Relaxed surfaces of BCuS2 (Pca21)

Miller indices refer to the conventional cell with roughly a = 5.7 Å, b = 7.0 Å, c = 11.2 Å. A slab's termination, or an adsorbate's site, needn't be the most stable one. Unless it was free, the lattice is the bulk crystal's, which may come from another functional.

A (010) slab (16 B, 16 Cu and 32 S atoms), relaxed in r2SCAN+rVV10:
64
Lattice="5.7194 0 0 0 11.163 0 0 0 26.7111" pbc="T T F"
S 1.087 0.482 6.767
S 1.772 6.063 6.767
S 3.618 3.675 7.431
S 4.961 9.257 7.431
Cu 1.711 2.441 7.522
Cu 1.149 8.022 7.522
B 3.151 5.481 7.74
B 5.428 11.062 7.74
Cu 2.084 0.08 8.797
S 4.239 0.877 8.816
Cu 0.775 5.662 8.797
S 4.34 6.459 8.816
B 4.38 2.837 8.996
B 4.199 8.419 8.996
S 0.512 3.399 9.154
S 2.347 8.98 9.154
S 3.367 3.386 10.574
S 5.212 8.968 10.574
Cu 5.072 0.037 10.736
B 1.512 2.838 10.725
Cu 3.507 5.618 10.736
B 1.348 8.42 10.725
S 1.426 0.892 10.868
S 1.434 6.474 10.868
S 0.765 3.661 12.299
S 2.095 9.242 12.299
B 2.131 0.04 12.463
Cu 4.39 2.785 12.48
B 0.729 5.622 12.463
Cu 4.189 8.367 12.48
S 4.009 0.583 12.665
S 4.57 6.165 12.665
S 1.149 0.583 14.047
S 1.711 6.165 14.047
B 4.991 0.04 14.248
Cu 1.53 2.785 14.231
B 3.588 5.622 14.248
Cu 1.329 8.367 14.231
S 3.624 3.661 14.412
S 4.955 9.242 14.412
S 4.286 0.892 15.843
S 4.294 6.474 15.843
Cu 2.212 0.037 15.976
B 4.372 2.838 15.986
Cu 0.648 5.618 15.976
B 4.207 8.42 15.986
S 0.507 3.386 16.137
S 2.353 8.968 16.137
S 3.372 3.399 17.558
S 5.207 8.98 17.558
B 1.52 2.837 17.715
B 1.339 8.419 17.715
Cu 4.944 0.08 17.914
S 1.379 0.877 17.896
Cu 3.635 5.662 17.914
S 1.48 6.459 17.896
B 0.291 5.481 18.971
B 2.569 11.062 18.971
Cu 4.57 2.441 19.189
Cu 4.009 8.022 19.189
S 0.759 3.675 19.28
S 2.101 9.257 19.28
S 3.947 0.482 19.945
S 4.632 6.063 19.945
